Relaxed surfaces of Ti7O3 (P63)

Miller indices refer to the conventional cell with roughly a = 7.8 Å, c = 4.7 Å. A slab's termination, or an adsorbate's site, needn't be the most stable one. Unless it was free, the lattice is the bulk crystal's, which may come from another functional.

A (12-30) slab (30 O and 70 Ti atoms), relaxed in PBEsol with the first 35 atoms held:
100
Lattice="4.7097 0 0 0 20.6271 0 0 0 27.3673" pbc="T T F"
O 4.706 18.705 11.483
Ti 1.178 7.611 11.6
Ti 3.513 17.047 11.767
Ti 1.158 15.367 11.952
Ti 3.532 4.176 12.118
O 2.351 13.709 12.236
Ti 1.158 2.55 12.361
Ti 3.513 12.023 12.454
O 2.351 0.838 12.558
Ti 1.247 10.314 12.71
Ti 3.532 19.788 12.795
O 4.706 8.654 12.935
Ti 1.178 18.071 13.054
Ti 3.532 6.976 13.217
O 2.351 16.393 13.336
Ti 1.178 5.259 13.476
Ti 3.601 14.734 13.561
O 4.706 3.582 13.712
Ti 1.158 13.024 13.817
Ti 3.513 1.87 13.909
O 4.706 11.338 14.035
Ti 1.178 0.244 14.152
Ti 3.513 9.68 14.319
Ti 1.158 8 14.504
Ti 3.532 17.436 14.67
O 2.351 6.342 14.788
Ti 1.158 15.81 14.913
Ti 3.513 4.657 15.006
O 2.351 14.098 15.11
Ti 1.247 2.947 15.262
Ti 3.532 12.421 15.346
O 4.706 1.287 15.487
Ti 1.178 10.704 15.606
Ti 3.532 20.237 15.769
O 2.351 9.026 15.888
Ti 3.458 6.259 7.466
Ti 1.109 4.364 7.733
O 2.576 15.521 7.658
O 0.008 2.779 7.853
Ti 3.523 13.902 7.955
Ti 1.297 12.153 8.144
Ti 3.648 1.197 8.214
O 2.358 10.514 8.259
Ti 3.437 8.858 8.484
Ti 1.06 19.918 8.502
O 4.701 18.272 8.632
Ti 1.162 7.094 8.787
Ti 3.564 16.654 8.807
O 4.643 5.474 8.902
Ti 1.185 15.009 8.988
Ti 3.466 3.799 9.159
Ti 1.177 2.109 9.38
Ti 3.557 11.507 9.542
O 2.353 0.431 9.622
Ti 1.147 9.908 9.781
Ti 3.523 19.38 9.88
O 2.327 8.219 10.02
Ti 3.515 6.546 10.236
Ti 1.269 17.696 10.15
O 0.02 16.046 10.38
Ti 1.124 4.811 10.517
Ti 3.551 14.368 10.694
O 2.337 3.154 10.78
Ti 1.197 12.616 10.898
Ti 3.594 1.49 10.992
O 4.707 10.94 11.161
Ti 1.136 20.405 11.254
Ti 3.497 9.241 11.365
Ti 1.178 18.53 16.036
Ti 3.593 7.369 16.129
O 0.001 16.852 16.263
Ti 1.153 5.671 16.355
O 4.705 3.977 16.528
Ti 3.515 15.148 16.463
Ti 1.158 13.522 16.692
Ti 3.513 2.313 16.859
Ti 1.197 0.647 17.047
Ti 3.521 10.052 17.222
O 2.34 19.592 17.393
Ti 1.188 8.403 17.509
Ti 3.543 17.964 17.58
Ti 3.536 5.015 17.843
O 2.354 6.716 17.761
Ti 1.255 16.255 17.863
Ti 1.161 3.38 18.089
O 4.693 14.571 18.06
Ti 3.484 12.886 18.387
O 2.328 1.743 18.515
Ti 1.1 11.084 18.546
Ti 3.561 0.127 18.605
O 4.709 9.481 18.786
Ti 3.692 7.81 18.899
Ti 1.063 18.953 18.867
O 4.708 17.3 19.139
Ti 1.121 5.84 19.151
Ti 3.592 15.714 19.298
Ti 1.203 13.782 19.464
Ti 3.566 2.96 19.606
O 2.137 12.175 19.709
Ti 1.053 1.065 19.891

A (12-30) slab (30 O and 70 Ti atoms), relaxed in PBEsol:
100
Lattice="4.7097 0 0 0 20.6271 0 0 0 28.3104" pbc="T T F"
O 4.664 2.886 7.579
Ti 1.125 4.393 7.626
Ti 3.674 1.259 7.936
Ti 1.088 19.908 8.22
O 0.01 18.251 8.36
Ti 3.648 16.667 8.622
O 4.622 5.539 8.689
Ti 1.05 7.131 8.727
Ti 3.492 3.856 8.966
Ti 1.206 14.633 9.01
Ti 1.172 2.126 9.122
O 2.375 0.436 9.322
Ti 3.497 11.916 9.413
Ti 3.556 19.377 9.592
O 2.338 8.253 9.65
Ti 1.323 10 9.659
Ti 1.321 17.609 9.837
Ti 3.412 6.517 9.985
O 0.068 15.952 10.095
Ti 1.136 4.821 10.302
O 2.341 3.144 10.523
Ti 3.517 14.343 10.525
Ti 3.599 1.478 10.714
O 4.68 11.009 10.814
Ti 1.176 12.702 10.789
Ti 3.561 9.252 10.921
Ti 1.171 20.377 10.96
O 0.041 18.677 11.204
Ti 1.169 7.689 11.36
Ti 3.574 17.04 11.53
Ti 1.174 15.383 11.747
Ti 3.507 4.156 11.874
Ti 1.159 2.527 12.085
O 2.357 13.728 12.097
Ti 3.489 12.014 12.215
O 2.367 0.821 12.276
Ti 1.197 10.329 12.45
Ti 3.563 19.783 12.499
O 4.656 8.675 12.668
Ti 1.219 18.074 12.784
Ti 3.486 7.009 12.924
O 2.388 16.41 13.106
Ti 1.152 5.28 13.193
O 4.706 3.58 13.431
Ti 3.628 14.745 13.374
Ti 3.536 1.845 13.618
Ti 1.134 13.01 13.611
O 4.671 11.32 13.806
Ti 1.211 0.219 13.873
Ti 3.437 9.67 14.012
Ti 1.082 8.011 14.299
Ti 3.566 17.461 14.437
O 2.316 6.361 14.505
Ti 3.489 4.67 14.7
Ti 1.182 15.835 14.692
Ti 1.273 2.935 14.936
O 2.351 14.1 14.879
Ti 3.507 12.401 15.117
O 0.033 1.271 15.204
Ti 1.131 10.671 15.386
Ti 3.574 20.233 15.526
O 2.301 9.005 15.642
Ti 1.208 18.524 15.811
Ti 3.552 7.351 15.86
O 0.013 16.859 16.034
Ti 1.134 5.667 16.096
O 0.002 3.952 16.213
Ti 3.514 15.154 16.225
Ti 1.152 13.524 16.437
Ti 3.529 2.297 16.563
Ti 1.219 0.641 16.78
Ti 3.523 9.991 16.95
O 2.396 19.63 17.106
Ti 1.206 8.428 17.389
Ti 3.526 17.93 17.35
Ti 3.531 4.978 17.521
O 2.325 6.671 17.497
Ti 1.244 16.202 17.596
Ti 1.162 3.337 17.785
O 4.696 14.537 17.788
Ti 3.491 12.859 18.008
O 2.423 1.728 18.216
Ti 1.057 11.164 18.325
Ti 3.676 0.072 18.473
Ti 3.678 7.68 18.651
O 4.693 9.427 18.66
Ti 1.201 18.93 18.718
Ti 1.142 5.764 18.897
O 0.02 17.244 18.989
Ti 3.527 15.554 19.188
Ti 3.561 3.048 19.3
Ti 1.137 13.824 19.344
Ti 3.405 10.549 19.583
O 2.268 12.142 19.621
Ti 1.293 1.013 19.688
O 2.365 20.056 19.951
Ti 3.443 18.4 20.09
Ti 1.319 16.421 20.375
Ti 3.48 13.287 20.684
O 2.309 14.794 20.731

A (10-12) slab (30 O and 70 Ti atoms), relaxed in PBEsol with the first 37 atoms held:
100
Lattice="7.7963 0 0 0 14.3014 0 0 0 25.7058" pbc="T T F"
O 5.006 0.938 11.03
Ti 6.097 4.331 11.077
Ti 3.898 11.811 11.056
Ti 6.671 10.897 11.281
Ti 1.125 3.392 11.404
Ti 1.7 9.957 11.608
O 6.689 6.211 11.685
Ti 3.898 2.536 11.797
Ti 4.477 9.085 11.934
Ti 6.668 1.634 12.038
O 1.642 5.337 11.99
Ti 7.222 8.117 12.25
O 0.534 11.549 12.317
Ti 1.707 0.687 12.368
O 7.262 3.526 12.622
Ti 2.191 7.239 12.577
Ti 4.473 14.097 12.658
Ti 5.027 6.292 12.908
O 6.155 9.738 12.949
Ti 7.217 13.143 13.012
Ti 0 5.436 13.279
O 1.108 8.864 13.254
Ti 2.199 12.258 13.3
Ti 2.773 4.522 13.504
Ti 5.023 11.318 13.628
Ti 5.598 3.582 13.832
O 2.791 14.137 13.909
Ti 0 10.462 14.02
Ti 0.579 2.709 14.157
O 5.54 13.263 14.214
Ti 2.77 9.56 14.262
Ti 3.324 1.742 14.474
O 4.432 5.174 14.541
Ti 5.606 8.614 14.592
Ti 6.089 0.864 14.801
O 3.364 11.452 14.845
Ti 0.575 7.722 14.882
Ti 3.979 0.827 7.585
Ti 6.649 0.171 7.74
Ti 4.465 7.418 7.745
O 1.684 3.824 7.77
O 0.57 10.182 8.022
Ti 7.13 6.555 8.088
Ti 1.689 13.457 8.071
O 7.201 1.981 8.25
Ti 2.095 5.614 8.176
Ti 4.42 12.501 8.205
O 6.122 8.28 8.433
Ti 4.889 4.875 8.506
Ti 7.26 11.618 8.577
O 1.105 7.311 8.73
Ti 0.011 3.791 8.758
Ti 2.195 10.672 8.84
Ti 2.775 2.922 9.049
Ti 5.05 9.75 9.256
Ti 5.563 2.067 9.382
Ti 0.021 8.912 9.477
O 2.805 12.568 9.501
Ti 0.58 1.127 9.681
Ti 2.727 7.996 9.737
O 5.544 11.722 9.767
Ti 3.33 0.176 10.06
O 4.426 3.62 10.113
Ti 5.628 7.054 10.165
Ti 6.076 13.624 10.293
Ti 0.566 6.161 10.438
O 3.36 9.885 10.404
O 2.247 1.804 10.734
Ti 1.13 12.636 10.682
Ti 3.288 5.21 10.754
O 2.271 3.366 15.152
Ti 3.314 6.779 15.236
Ti 1.174 14.23 15.166
O 5.009 2.492 15.441
Ti 6.096 5.884 15.513
Ti 3.9 13.346 15.501
Ti 6.675 12.453 15.766
Ti 1.141 4.928 15.874
O 6.669 7.773 16.082
Ti 1.678 11.483 16.092
Ti 3.916 4.098 16.212
Ti 4.463 10.606 16.315
Ti 6.69 3.188 16.385
O 1.64 6.86 16.415
Ti 1.794 2.229 16.833
Ti 7.195 9.694 16.787
O 0.56 13.057 16.855
O 7.283 4.994 17.087
Ti 2.094 8.787 17.098
Ti 7.253 0.403 17.217
Ti 4.493 1.423 17.153
Ti 4.97 7.707 17.303
O 6.028 11.226 17.406
Ti 7.714 6.92 17.535
O 1.072 10.329 17.508
Ti 2.275 13.844 17.645
Ti 2.856 6.058 17.849
Ti 5.102 12.872 17.826
O 2.841 1.252 18.138
Ti 5.524 5.133 18.085
